Relaxed structures: Pnma BaCu2Se2(001) on R-3m RbErO2(10-14)

2 cells of BaCu2Se2(001) on 3 of RbErO2(10-14), with [010] along [3-2-1-1]; the film is strained by −0.3% and −1.7% in the plane and +1.0% along its normal. The learned potential PET-MAD placed the film on the substrate, for up to three pairs of terminations. DFT then relaxed up to 6 Å on each side of the interface, with the rest of the substrate held and the rest of the film rigid, and the same atoms of each slab alone.

The interface (20 Ba, 40 Cu, 24 Er, 48 O, 24 Rb and 40 Se atoms), relaxed in r2SCAN+rVV10:
196
Lattice="3.4247 7.5799 0 -6.8495 7.5799 0 0 0 60.48" pbc="T T F"
Rb -1.705 4.24 6.856
Rb 1.72 4.24 6.856
Rb -1.705 11.82 6.856
O -3.428 6.588 7.16
O -0.004 6.588 7.16
O -3.428 14.168 7.16
Er -5.139 7.983 7.43
Er -1.714 7.983 7.43
Er 1.711 7.983 7.43
O -0.002 1.973 7.538
O -3.427 9.553 7.538
O -0.002 9.553 7.538
O -5.138 8.156 9.613
O -1.713 8.156 9.613
O 1.711 8.156 9.613
Er -0.001 2.123 9.821
Rb -3.422 5.798 9.82
Rb 0.003 5.798 9.82
Er -3.426 9.703 9.821
Er -0.001 9.703 9.821
Rb -3.422 13.377 9.82
O -1.714 3.577 10.107
O -5.138 11.157 10.107
O -1.714 11.157 10.107
O 0 2.153 12.168
O -3.425 9.733 12.168
O 0 9.733 12.168
Er -1.712 3.633 12.422
Rb -5.137 7.423 12.422
Rb -1.712 7.423 12.422
Rb 1.712 7.423 12.422
Er -5.137 11.213 12.422
Er -1.712 11.213 12.422
O -3.425 5.113 12.675
O 0 5.113 12.675
O -3.425 12.693 12.675
O -1.712 3.7 14.698
O -5.137 11.28 14.698
O -1.712 11.28 14.698
Rb 0 1.39 14.952
Er -3.425 5.18 14.952
Er 0 5.18 14.952
Rb -3.425 8.97 14.952
Rb 0 8.97 14.952
Er -3.425 12.76 14.952
O -5.137 6.66 15.206
O -1.712 6.66 15.206
O 1.712 6.66 15.206
O -3.425 5.248 17.228
O 0 5.248 17.228
O -3.425 12.828 17.228
Rb -1.712 2.938 17.482
Er -5.137 6.728 17.482
Er -1.712 6.728 17.482
Er 1.712 6.728 17.482
Rb -5.137 10.518 17.482
Rb -1.712 10.518 17.482
O 0 0.628 17.736
O -3.425 8.208 17.736
O 0 8.208 17.736
O -5.137 6.795 19.759
O -1.712 6.795 19.759
O 1.712 6.795 19.759
Er 0 0.695 20.012
Rb -3.425 4.485 20.012
Rb 0 4.485 20.012
Er -3.425 8.275 20.012
Er 0 8.275 20.012
Rb -3.425 12.065 20.012
O -1.712 2.175 20.266
O -5.137 9.755 20.266
O -1.712 9.755 20.266
O 0.002 0.761 22.277
O -3.42 8.337 22.263
O 0.02 8.337 22.285
Rb 1.706 6.075 22.509
Er -5.127 9.777 22.508
Er -1.711 2.21 22.554
Rb -5.072 6.069 22.622
Er -1.694 9.758 22.554
Rb -1.726 6.099 22.697
O -3.391 11.294 22.744
O -0.022 3.699 22.789
O 0.031 11.272 22.9
O -5.102 9.911 24.721
O -1.727 9.89 24.778
O -1.664 2.28 24.927
Er -3.435 11.306 24.889
Er 0.062 3.815 24.974
O 1.749 5.261 25.06
Rb -6.698 7.644 25.084
Er -0.01 11.326 25.109
O -1.705 5.168 25.357
Rb -0.044 7.586 25.429
O -1.7 12.793 25.364
Rb -3.372 7.705 25.965
Cu -1.468 2.151 26.989
Cu 1.993 5.376 27.012
Cu -2.369 12.652 27.128
Cu -1.567 4.932 27.378
Se 0.523 3.589 27.884
Se 2.321 7.512 28.01
Se 0.164 10.937 28.25
Cu -3.951 11.017 28.23
Cu 0.181 8.594 28.488
Se -1.434 6.923 28.746
Cu -1.866 11.714 29.235
Cu -3.504 7.772 29.438
Ba 0.279 1.588 30.422
Ba 1.794 5.496 30.414
Se -5.063 6.235 30.36
Se -3.291 10.003 30.351
Ba -0.44 11.06 32.001
Ba -2.119 7.223 32.062
Se 1.031 8.14 32.149
Se -0.69 4.297 32.16
Cu -5.582 6.49 32.715
Cu -3.869 10.28 32.715
Cu -0.999 2.181 33.471
Cu 0.714 5.971 33.471
Se -5.588 8.77 33.51
Se -3.875 12.56 33.51
Cu -1.485 4.689 34.417
Se -3.74 5.686 34.377
Cu 0.227 8.479 34.417
Se -2.027 9.476 34.377
Cu -3.745 7.962 35.179
Cu -2.033 11.752 35.179
Se -1.825 2.549 35.775
Se -0.113 6.338 35.775
Ba 1.435 3.378 35.871
Ba 3.147 7.168 35.871
Ba -2.845 5.275 37.446
Ba -1.133 9.065 37.446
Se -4.396 8.234 37.54
Se -2.684 12.024 37.54
Cu -1.176 2.28 38.139
Cu 0.536 6.07 38.139
Se 0.543 3.791 38.939
Cu -5.763 6.585 38.898
Se 2.255 7.581 38.939
Cu -4.05 10.375 38.898
Se -1.306 6.875 39.803
Cu -3.564 7.871 39.846
Se 0.407 10.665 39.803
Cu -1.852 11.661 39.846
Cu -1.303 4.597 40.603
Cu 0.409 8.387 40.603
Se -4.932 6.222 41.202
Se -3.22 10.012 41.202
Ba 0.367 1.601 41.299
Ba 2.079 5.391 41.299
Ba -2.202 7.282 42.873
Ba -0.489 11.072 42.873
Se -0.653 4.325 42.97
Se 1.059 8.115 42.97
Cu -5.582 6.49 43.57
Cu -3.869 10.28 43.57
Cu -0.999 2.181 44.326
Cu 0.714 5.971 44.326
Se -5.588 8.77 44.365
Se -3.875 12.56 44.365
Se -3.74 5.686 45.232
Se -2.027 9.476 45.232
Cu -1.485 4.689 45.273
Cu 0.227 8.479 45.273
Cu -3.745 7.962 46.035
Cu -2.033 11.752 46.035
Se -1.825 2.549 46.63
Se -0.113 6.338 46.63
Ba 1.435 3.378 46.727
Ba 3.147 7.168 46.727
Ba -2.845 5.275 48.301
Ba -1.133 9.065 48.301
Se -4.396 8.234 48.395
Se -2.684 12.024 48.395
Cu -1.121 2.238 48.951
Cu 0.592 6.028 48.951
Se 0.565 3.759 49.804
Cu -5.717 6.543 49.77
Se 2.277 7.548 49.804
Cu -4.005 10.332 49.77
Se -1.329 6.88 50.571
Se 0.384 10.67 50.571
Cu -3.605 7.878 50.73
Cu -1.893 11.668 50.73
Cu -1.246 4.562 51.406
Cu 0.466 8.352 51.406
Se -4.986 6.222 52.139
Se -3.274 10.012 52.139
Ba 0.282 1.606 52.211
Ba 1.995 5.396 52.211
Ba -2.002 7.179 53.508
Ba -0.29 10.969 53.508
Se -0.708 4.32 53.742
Se 1.005 8.11 53.742

The strained slab of Pnma BaCu2Se2(001) alone (20 Ba, 40 Cu and 40 Se atoms), relaxed in r2SCAN+rVV10:
100
Lattice="3.4247 7.5799 0 -6.8495 7.5799 0 0 0 40.32" pbc="T T F"
Se 0.884 3.279 6.929
Se 2.758 7.435 6.898
Cu 1.493 5.507 7.159
Cu -1.162 2.134 7.289
Cu -0.94 4.452 8.037
Cu 0.671 7.999 8.018
Cu -3.98 11.082 8.107
Cu -2.929 13.425 8.112
Se 0.511 10.495 8.581
Se -1.108 6.67 8.707
Cu -1.65 11.45 8.846
Cu -3.256 7.616 9.14
Se -4.917 6.098 10.018
Se -3.213 9.862 10.026
Ba 0.367 1.472 10.079
Ba 1.816 5.371 10.332
Ba -0.353 10.897 11.761
Se -0.609 4.132 11.924
Ba -2.022 7.09 11.852
Se 1.141 8.002 11.924
Cu -5.49 6.341 12.466
Cu -3.777 10.131 12.466
Cu -0.907 2.033 13.222
Cu 0.805 5.823 13.222
Se -5.496 8.622 13.261
Se -3.784 12.412 13.261
Se -3.648 5.538 14.128
Se -1.936 9.328 14.128
Cu -1.393 4.54 14.169
Cu 0.319 8.33 14.169
Cu -3.653 7.814 14.931
Cu -1.941 11.603 14.931
Se -1.734 2.4 15.526
Se -0.021 6.19 15.526
Ba -5.323 10.809 15.623
Ba -3.611 14.6 15.623
Ba -2.754 5.127 17.197
Ba -1.041 8.917 17.197
Se -4.305 8.085 17.291
Se -2.592 11.875 17.291
Cu -1.085 2.132 17.891
Cu 0.628 5.922 17.891
Cu -5.671 6.436 18.649
Cu -3.959 10.226 18.649
Se 0.635 3.643 18.69
Se 2.347 7.433 18.69
Se -1.214 6.726 19.554
Cu -3.473 7.722 19.597
Se 0.498 10.516 19.554
Cu -1.76 11.512 19.597
Cu -1.212 4.449 20.354
Cu 0.501 8.239 20.354
Se -4.841 6.074 20.953
Se -3.128 9.864 20.953
Ba 0.459 1.452 21.05
Ba 2.171 5.242 21.05
Ba -2.11 7.134 22.624
Ba -0.398 10.924 22.624
Se -0.562 4.177 22.721
Se 1.151 7.967 22.721
Cu -5.49 6.341 23.321
Cu -3.777 10.131 23.321
Cu -0.907 2.033 24.077
Cu 0.805 5.823 24.077
Se -5.496 8.622 24.117
Se -3.784 12.412 24.117
Cu -1.393 4.54 25.024
Se -3.648 5.538 24.983
Cu 0.319 8.33 25.024
Se -1.936 9.328 24.983
Cu -3.653 7.814 25.786
Cu -1.941 11.603 25.786
Se -1.734 2.4 26.381
Se -0.021 6.19 26.381
Ba -5.323 10.809 26.478
Ba -3.611 14.6 26.478
Ba -2.754 5.127 28.052
Se -4.305 8.085 28.146
Ba -1.041 8.917 28.052
Se -2.592 11.875 28.146
Cu -1.029 2.089 28.702
Cu 0.683 5.879 28.702
Cu -5.625 6.394 29.521
Cu -3.913 10.184 29.521
Se 0.656 3.61 29.556
Se 2.369 7.4 29.556
Se -1.237 6.732 30.322
Se 0.475 10.522 30.322
Cu -3.514 7.73 30.481
Cu -1.801 11.52 30.481
Cu -1.154 4.413 31.157
Cu 0.558 8.203 31.157
Se -4.894 6.074 31.89
Se -3.182 9.864 31.89
Ba 0.374 1.457 31.962
Ba 2.087 5.247 31.962
Ba -1.91 7.03 33.259
Ba -0.198 10.82 33.259
Se -0.616 4.172 33.493
Se 1.096 7.962 33.493

The interface (20 Ba, 40 Cu, 24 Er, 48 O, 24 Rb and 40 Se atoms), relaxed in r2SCAN+rVV10:
196
Lattice="3.4247 7.5799 0 -6.8495 7.5799 0 0 0 61.44" pbc="T T F"
Rb -1.705 4.24 6.932
Rb 1.72 4.24 6.932
Rb -1.705 11.82 6.932
O -3.428 6.588 7.236
O -0.004 6.588 7.236
O -3.428 14.168 7.236
Er -5.139 7.983 7.507
Er -1.714 7.983 7.507
Er 1.711 7.983 7.507
O -0.002 1.973 7.615
O -3.427 9.553 7.615
O -0.002 9.553 7.615
O -5.138 8.156 9.689
O -1.713 8.156 9.689
O 1.711 8.156 9.689
Er -0.001 2.123 9.897
Rb -3.422 5.798 9.896
Rb 0.003 5.798 9.896
Er -3.426 9.703 9.897
Er -0.001 9.703 9.897
Rb -3.422 13.377 9.896
O -1.714 3.577 10.183
O -5.138 11.157 10.183
O -1.714 11.157 10.183
O 0 2.153 12.244
O -3.425 9.733 12.244
O 0 9.733 12.244
Er -1.712 3.633 12.498
Rb -5.137 7.423 12.498
Rb -1.712 7.423 12.498
Rb 1.712 7.423 12.498
Er -5.137 11.213 12.498
Er -1.712 11.213 12.498
O -3.425 5.113 12.752
O 0 5.113 12.752
O -3.425 12.693 12.752
O -1.712 3.7 14.774
O -5.137 11.28 14.774
O -1.712 11.28 14.774
Rb 0 1.39 15.028
Er -3.425 5.18 15.028
Er 0 5.18 15.028
Rb -3.425 8.97 15.028
Rb 0 8.97 15.028
Er -3.425 12.76 15.028
O -5.137 6.66 15.282
O -1.712 6.66 15.282
O 1.712 6.66 15.282
O -3.425 5.248 17.305
O 0 5.248 17.305
O -3.425 12.828 17.305
Rb -1.712 2.938 17.559
Er -5.137 6.728 17.559
Er -1.712 6.728 17.559
Er 1.712 6.728 17.559
Rb -5.137 10.518 17.559
Rb -1.712 10.518 17.559
O 0 0.628 17.812
O -3.425 8.208 17.812
O 0 8.208 17.812
O -5.137 6.795 19.835
O -1.712 6.795 19.835
O 1.712 6.795 19.835
Er 0 0.695 20.089
Rb -3.425 4.485 20.089
Rb 0 4.485 20.089
Er -3.425 8.275 20.089
Er 0 8.275 20.089
Rb -3.425 12.065 20.089
O -1.712 2.175 20.343
O -5.137 9.755 20.343
O -1.712 9.755 20.343
O 0.002 0.777 22.364
O -3.419 8.35 22.367
O -0.011 8.347 22.373
Er -1.714 2.192 22.631
Rb -5.143 6.092 22.574
Er -5.122 9.792 22.615
Er -1.73 9.793 22.611
Rb 1.715 6.103 22.671
Rb -1.713 6.137 22.773
O -0.019 3.743 22.894
O -3.43 11.303 22.861
O 0.019 11.306 22.858
O -5.127 9.944 24.836
O -1.721 2.339 24.884
O -1.708 9.928 24.878
Er 0.066 3.762 25.025
Er -0.087 11.387 24.985
Er -3.42 11.482 25.049
O -1.681 12.836 25.082
O 1.658 5.238 25.314
Rb -6.816 7.579 25.447
O -1.711 5.191 25.632
Rb -3.443 7.732 25.555
Rb 0.017 7.759 25.702
Cu -1.979 5.015 27.39
Se -2.832 11.965 28.136
Se -5.192 8.506 28.194
Cu -0.632 11.04 28.556
Cu -2.562 14.089 29.048
Cu -4.249 10.41 29.1
Se -0.574 8.757 29.39
Se -2.42 4.989 29.595
Ba 0.917 5.803 29.618
Ba -0.925 2.095 29.712
Ba -3.42 7.772 31.04
Ba -1.811 11.55 31.325
Se -5.055 10.734 31.399
Se -3.321 14.498 31.37
Cu -0.083 8.563 31.769
Cu -1.77 4.735 31.969
Cu 0.481 1.443 32.689
Se -1.8 2.45 32.73
Cu 2.172 5.274 32.697
Se -0.078 6.292 32.665
Se -3.638 5.552 33.586
Cu -5.893 6.55 33.626
Se -1.926 9.342 33.586
Cu -4.181 10.34 33.626
Cu -1.921 7.066 34.388
Cu -0.209 10.856 34.388
Se -5.553 8.69 34.984
Se -3.84 12.48 34.984
Ba -0.251 4.07 35.08
Ba 1.461 7.86 35.08
Ba -4.533 5.963 36.655
Se -1.269 6.795 36.748
Ba -2.82 9.753 36.655
Se 0.443 10.585 36.748
Cu -6.202 8.958 37.348
Cu -4.489 12.748 37.348
Se 0.641 3.657 38.148
Cu -1.615 4.654 38.107
Se 2.353 7.447 38.148
Cu 0.097 8.444 38.107
Se -4.36 8.153 39.012
Se -2.648 11.944 39.012
Cu -2.102 7.157 39.054
Cu -0.389 10.947 39.054
Cu -4.363 10.431 39.812
Cu -2.65 14.221 39.812
Se -2.446 5.016 40.41
Se -0.733 8.806 40.41
Ba -0.896 2.058 40.508
Ba 0.817 5.848 40.508
Ba -3.464 7.746 42.081
Ba -1.752 11.536 42.081
Se -5.013 10.703 42.179
Se -3.3 14.493 42.179
Cu -1.797 4.749 42.779
Cu -0.084 8.539 42.779
Cu 0.47 1.477 43.535
Cu 2.182 5.267 43.535
Se -1.79 2.468 43.574
Se -0.078 6.258 43.574
Se -3.638 5.552 44.441
Se -1.926 9.342 44.441
Cu -5.893 6.55 44.481
Cu -4.181 10.34 44.481
Cu -1.921 7.066 45.244
Cu -0.209 10.856 45.244
Se -5.553 8.69 45.839
Se -3.84 12.48 45.839
Ba -0.251 4.07 45.935
Ba 1.461 7.86 45.935
Ba -4.533 5.963 47.51
Ba -2.82 9.753 47.51
Se -1.269 6.795 47.604
Se 0.443 10.585 47.604
Cu -6.202 8.958 48.203
Cu -4.489 12.748 48.203
Se 0.641 3.657 49.003
Cu -1.615 4.654 48.962
Se 2.353 7.447 49.003
Cu 0.097 8.444 48.962
Cu -2.135 7.164 49.893
Se -4.386 8.162 49.902
Cu -0.423 10.954 49.893
Se -2.673 11.952 49.902
Cu -4.358 10.429 50.815
Cu -2.646 14.219 50.815
Ba -0.936 2.082 51.245
Se -2.469 5.042 51.221
Ba 0.776 5.872 51.245
Se -0.757 8.832 51.221
Ba -3.348 7.718 52.956
Ba -1.635 11.508 52.956
Se -4.849 10.666 53.194
Se -3.137 14.456 53.194
Cu -1.527 4.625 53.459
Cu 0.185 8.415 53.459
Cu 0.176 1.641 53.951
Cu 1.889 5.431 53.951
Se -2.005 2.562 54.45
Se -0.293 6.352 54.45

The strained slab of Pnma BaCu2Se2(001) alone (20 Ba, 40 Cu and 40 Se atoms), relaxed in r2SCAN+rVV10:
100
Lattice="3.4247 7.5799 0 -6.8495 7.5799 0 0 0 40.32" pbc="T T F"
Se -5.035 8.226 6.931
Se -3.322 12.016 6.93
Cu -3.665 6.429 7.41
Cu -1.952 10.22 7.41
Cu -4.357 10.197 8.027
Cu -2.646 13.986 8.028
Se -2.336 4.885 8.443
Se -0.624 8.675 8.443
Ba -0.909 2.009 8.606
Ba 0.803 5.799 8.606
Ba -3.418 7.779 10.154
Ba -1.703 11.568 10.154
Se -5.072 10.702 10.31
Se -3.36 14.492 10.31
Cu -1.835 4.805 10.82
Cu -0.124 8.594 10.82
Cu 0.454 1.462 11.63
Se -1.799 2.5 11.646
Cu 2.166 5.251 11.631
Se -0.086 6.29 11.646
Se -3.648 5.582 12.528
Se -1.935 9.372 12.528
Cu -5.903 6.58 12.568
Cu -4.19 10.37 12.568
Cu -1.93 7.097 13.33
Cu -0.218 10.887 13.33
Se -5.562 8.72 13.926
Se -3.85 12.51 13.926
Ba -0.26 4.101 14.022
Ba 1.452 7.891 14.022
Ba -4.542 5.993 15.597
Ba -2.83 9.783 15.597
Se -1.279 6.825 15.691
Se 0.434 10.615 15.691
Cu -6.211 8.988 16.29
Cu -4.499 12.778 16.29
Cu -1.625 4.684 17.049
Cu 0.088 8.474 17.049
Se 0.631 3.688 17.09
Se 2.344 7.478 17.09
Cu -2.111 7.188 17.997
Se -4.37 8.184 17.954
Cu -0.399 10.978 17.997
Se -2.657 11.974 17.954
Cu -4.372 10.461 18.754
Cu -2.66 14.251 18.754
Ba -0.905 2.088 19.45
Se -2.455 5.047 19.352
Ba 0.807 5.878 19.45
Se -0.743 8.836 19.352
Ba -3.473 7.776 21.023
Ba -1.761 11.566 21.023
Se -5.022 10.733 21.121
Se -3.309 14.523 21.121
Cu -1.806 4.779 21.721
Cu -0.094 8.569 21.721
Cu 0.46 1.508 22.477
Se -1.8 2.498 22.516
Cu 2.173 5.298 22.477
Se -0.087 6.288 22.516
Se -3.648 5.582 23.383
Cu -5.903 6.58 23.423
Se -1.935 9.372 23.383
Cu -4.19 10.37 23.423
Cu -1.93 7.097 24.186
Cu -0.218 10.887 24.186
Se -5.562 8.72 24.781
Se -3.85 12.51 24.781
Ba -0.26 4.101 24.878
Ba 1.452 7.891 24.878
Ba -4.542 5.993 26.452
Se -1.279 6.825 26.546
Ba -2.83 9.783 26.452
Se 0.434 10.615 26.546
Cu -6.211 8.988 27.145
Cu -4.499 12.778 27.145
Se 0.631 3.688 27.945
Cu -1.625 4.684 27.904
Se 2.344 7.478 27.945
Cu 0.088 8.474 27.904
Cu -2.145 7.194 28.835
Se -4.395 8.193 28.844
Cu -0.432 10.984 28.835
Se -2.683 11.982 28.844
Cu -4.368 10.459 29.757
Cu -2.655 14.249 29.757
Ba -0.945 2.112 30.187
Se -2.478 5.072 30.163
Ba 0.767 5.902 30.187
Se -0.766 8.862 30.163
Ba -3.357 7.748 31.899
Ba -1.645 11.538 31.899
Se -4.859 10.697 32.136
Se -3.146 14.487 32.136
Cu -1.536 4.655 32.401
Cu 0.176 8.445 32.401
Cu 0.167 1.671 32.893
Cu 1.879 5.461 32.893
Se -2.014 2.592 33.392
Se -0.302 6.382 33.392

The interface (20 Ba, 40 Cu, 24 Er, 48 O, 24 Rb and 40 Se atoms), relaxed in r2SCAN+rVV10:
196
Lattice="3.4247 7.5799 0 -6.8495 7.5799 0 0 0 61.44" pbc="T T F"
Rb -1.705 4.24 6.943
Rb 1.72 4.24 6.943
Rb -1.705 11.82 6.943
O -3.428 6.588 7.247
O -0.004 6.588 7.247
O -3.428 14.168 7.247
Er -5.139 7.983 7.518
Er -1.714 7.983 7.518
Er 1.711 7.983 7.518
O -0.002 1.973 7.626
O -3.427 9.553 7.626
O -0.002 9.553 7.626
O -5.138 8.156 9.701
O -1.713 8.156 9.701
O 1.711 8.156 9.701
Er -0.001 2.123 9.909
Rb -3.422 5.798 9.907
Rb 0.003 5.798 9.907
Er -3.426 9.703 9.909
Er -0.001 9.703 9.909
Rb -3.422 13.377 9.907
O -1.714 3.577 10.195
O -5.138 11.157 10.195
O -1.714 11.157 10.195
O 0 2.153 12.256
O -3.425 9.733 12.256
O 0 9.733 12.256
Er -1.712 3.633 12.509
Rb -5.137 7.423 12.509
Rb -1.712 7.423 12.509
Rb 1.712 7.423 12.509
Er -5.137 11.213 12.509
Er -1.712 11.213 12.509
O -3.425 5.113 12.763
O 0 5.113 12.763
O -3.425 12.693 12.763
O -1.712 3.7 14.786
O -5.137 11.28 14.786
O -1.712 11.28 14.786
Rb 0 1.39 15.04
Er -3.425 5.18 15.04
Er 0 5.18 15.04
Rb -3.425 8.97 15.04
Rb 0 8.97 15.04
Er -3.425 12.76 15.04
O -5.137 6.66 15.293
O -1.712 6.66 15.293
O 1.712 6.66 15.293
O -3.425 5.248 17.316
O 0 5.248 17.316
O -3.425 12.828 17.316
Rb -1.712 2.938 17.57
Er -5.137 6.728 17.57
Er -1.712 6.728 17.57
Er 1.712 6.728 17.57
Rb -5.137 10.518 17.57
Rb -1.712 10.518 17.57
O 0 0.628 17.824
O -3.425 8.208 17.824
O 0 8.208 17.824
O -5.137 6.795 19.846
O -1.712 6.795 19.846
O 1.712 6.795 19.846
Er 0 0.695 20.1
Rb -3.425 4.485 20.1
Rb 0 4.485 20.1
Er -3.425 8.275 20.1
Er 0 8.275 20.1
Rb -3.425 12.065 20.1
O -1.712 2.175 20.354
O -5.137 9.755 20.354
O -1.712 9.755 20.354
O 0.017 0.767 22.378
O -3.437 8.336 22.385
O -0.006 8.347 22.373
Er -1.717 2.202 22.644
Rb -1.707 6.048 22.587
Er -5.142 9.784 22.632
Rb -5.146 6.094 22.738
Rb 1.704 6.135 22.653
Er -1.703 9.784 22.654
O 0.02 3.717 22.845
O -3.414 11.332 22.866
O -0.032 11.268 22.934
O -1.653 2.316 24.861
O -5.102 9.939 24.935
O -1.796 9.895 24.91
Er -0.011 3.913 24.98
Er -3.461 11.466 24.995
Er -3.369 3.736 25.141
O -1.759 5.192 25.109
O 1.717 5.27 25.233
Rb -3.351 7.584 25.231
Rb 0.017 7.63 25.558
O -1.698 12.723 25.731
Rb -0.051 0.251 25.784
Se 0.309 10.317 28.147
Ba -4.622 5.608 28.238
Se -1.569 6.626 28.277
Ba -2.799 9.528 28.375
Se -5.805 8.492 29.703
Ba -0.531 3.91 29.763
Ba 1.167 7.647 29.829
Se -4.1 12.284 29.781
Cu -0.355 10.647 30.487
Cu -2.123 6.882 30.579
Cu -4.454 10.17 31.2
Cu -2.725 13.956 31.192
Se -3.885 5.361 31.337
Se -2.159 9.195 31.349
Cu 0.323 1.238 32.083
Se -1.969 2.251 32.14
Cu 2.03 5.03 32.131
Se -0.267 6.032 32.177
Cu -2.017 4.539 32.941
Cu -0.265 8.324 32.957
Se -5.25 10.516 33.521
Se -3.531 14.321 33.518
Ba -3.693 7.561 33.646
Ba -1.982 11.365 33.658
Ba -1.107 1.867 35.203
Ba 0.605 5.657 35.203
Se -2.658 4.825 35.298
Se -0.946 8.615 35.298
Cu -4.575 10.242 35.897
Cu -2.863 14.032 35.897
Cu -2.312 6.966 36.656
Se -4.568 7.963 36.697
Cu -0.6 10.756 36.656
Se -2.856 11.753 36.697
Se 0.433 3.466 37.561
Cu -1.826 4.463 37.603
Se 2.145 7.256 37.561
Cu -0.114 8.252 37.603
Cu 0.435 1.189 38.361
Cu 2.147 4.979 38.361
Se -1.482 6.604 38.959
Se 0.231 10.393 38.959
Ba -4.744 5.772 39.057
Ba -3.032 9.562 39.057
Ba -0.463 3.874 40.63
Ba 1.249 7.664 40.63
Se -5.764 8.497 40.728
Se -4.052 12.287 40.728
Cu -2.131 6.871 41.328
Cu -0.419 10.661 41.328
Se -3.85 5.362 42.123
Se -2.137 9.152 42.123
Cu -4.397 10.143 42.084
Cu -2.685 13.932 42.084
Cu 0.253 1.28 43.03
Se -2.002 2.278 42.99
Cu 1.966 5.07 43.03
Se -0.289 6.068 42.99
Cu -2.007 4.553 43.792
Cu -0.294 8.344 43.792
Se -5.224 10.51 44.388
Se -3.512 14.3 44.388
Ba -3.677 7.55 44.484
Ba -1.964 11.339 44.484
Ba -1.107 1.867 46.059
Ba 0.605 5.657 46.059
Se -2.658 4.825 46.153
Se -0.946 8.615 46.153
Cu -4.575 10.242 46.752
Cu -2.863 14.032 46.752
Cu -2.312 6.966 47.511
Cu -0.6 10.756 47.511
Se -4.568 7.963 47.552
Se -2.856 11.753 47.552
Se 0.433 3.466 48.416
Se 2.145 7.256 48.416
Cu -1.826 4.463 48.459
Cu -0.114 8.252 48.459
Cu 0.435 1.189 49.216
Cu 2.147 4.979 49.216
Ba -4.684 5.744 49.845
Se -1.495 6.587 49.827
Ba -2.971 9.534 49.845
Se 0.217 10.377 49.827
Ba -0.573 3.841 51.447
Ba 1.14 7.631 51.447
Se -5.72 8.451 51.566
Se -4.007 12.241 51.566
Cu -2.295 7.085 52.167
Cu -0.583 10.874 52.167
Cu -4.309 10.061 52.643
Cu -2.596 13.851 52.643
Se -3.794 5.476 53.067
Se -2.082 9.266 53.067
Cu -0.092 1.156 53.464
Cu 1.621 4.946 53.464
Cu -2.281 3.907 54.044
Cu -0.569 7.697 54.044
Se -0.338 5.421 54.448
Se 1.374 9.211 54.448

The strained slab of Pnma BaCu2Se2(001) alone (20 Ba, 40 Cu and 40 Se atoms), relaxed in r2SCAN+rVV10:
100
Lattice="3.4247 7.5799 0 -6.8495 7.5799 0 0 0 40.32" pbc="T T F"
Se -1.542 6.592 7.036
Se 0.171 10.382 7.036
Ba -4.538 5.658 7.254
Ba -2.825 9.448 7.255
Ba -0.555 3.879 8.551
Ba 1.157 7.669 8.551
Se -5.8 8.486 8.609
Se -4.088 12.276 8.609
Cu -2.084 6.834 9.373
Cu -0.371 10.624 9.373
Cu -4.46 10.161 10.049
Cu -2.748 13.952 10.048
Se -3.884 5.362 10.205
Se -2.171 9.152 10.205
Cu 0.313 1.231 10.95
Cu 2.025 5.021 10.95
Se -1.969 2.233 10.975
Se -0.257 6.023 10.975
Cu -1.966 4.513 11.79
Cu -0.252 8.302 11.791
Se -5.25 10.514 12.369
Se -3.538 14.304 12.369
Ba -3.698 7.554 12.493
Ba -1.986 11.344 12.493
Ba -1.101 1.853 14.038
Ba 0.612 5.643 14.038
Se -2.651 4.811 14.132
Se -0.939 8.601 14.132
Cu -4.569 10.228 14.732
Cu -2.856 14.018 14.732
Cu -2.305 6.952 15.491
Se -4.561 7.949 15.532
Cu -0.593 10.742 15.491
Se -2.849 11.739 15.532
Se 0.439 3.452 16.395
Cu -1.819 4.448 16.438
Se 2.152 7.242 16.395
Cu -0.107 8.238 16.438
Cu 0.442 1.175 17.196
Cu 2.154 4.965 17.196
Se -1.475 6.59 17.794
Se 0.237 10.379 17.794
Ba -4.737 5.758 17.892
Ba -3.025 9.548 17.892
Ba -0.457 3.86 19.465
Ba 1.256 7.65 19.465
Se -5.758 8.483 19.562
Se -4.045 12.273 19.562
Cu -2.124 6.857 20.162
Cu -0.412 10.647 20.162
Cu -4.391 10.128 20.919
Cu -2.678 13.918 20.919
Se -3.843 5.348 20.958
Se -2.131 9.138 20.958
Se -1.995 2.264 21.825
Se -0.282 6.054 21.825
Cu 0.26 1.266 21.865
Cu 1.972 5.056 21.865
Cu -2 4.539 22.627
Cu -0.288 8.329 22.627
Se -5.218 10.496 23.223
Se -3.505 14.286 23.223
Ba -3.67 7.535 23.319
Ba -1.958 11.325 23.319
Ba -1.101 1.853 24.893
Ba 0.612 5.643 24.893
Se -2.651 4.811 24.988
Se -0.939 8.601 24.988
Cu -4.569 10.228 25.587
Cu -2.856 14.018 25.587
Cu -2.305 6.952 26.346
Cu -0.593 10.742 26.346
Se -4.561 7.949 26.387
Se -2.849 11.739 26.387
Se 0.439 3.452 27.251
Cu -1.819 4.448 27.294
Se 2.152 7.242 27.251
Cu -0.107 8.238 27.294
Cu 0.442 1.175 28.051
Cu 2.154 4.965 28.051
Ba -4.677 5.73 28.68
Se -1.488 6.573 28.662
Ba -2.965 9.52 28.68
Se 0.224 10.363 28.662
Ba -0.566 3.827 30.281
Ba 1.146 7.617 30.281
Se -5.713 8.437 30.4
Se -4.001 12.227 30.4
Cu -2.289 7.07 31.002
Cu -0.576 10.86 31.002
Cu -4.302 10.047 31.478
Cu -2.59 13.837 31.478
Se -3.788 5.462 31.902
Se -2.075 9.252 31.902
Cu -0.085 1.142 32.298
Cu 1.627 4.931 32.298
Cu -2.274 3.893 32.879
Cu -0.562 7.683 32.879
Se -0.332 5.407 33.283
Se 1.381 9.197 33.283
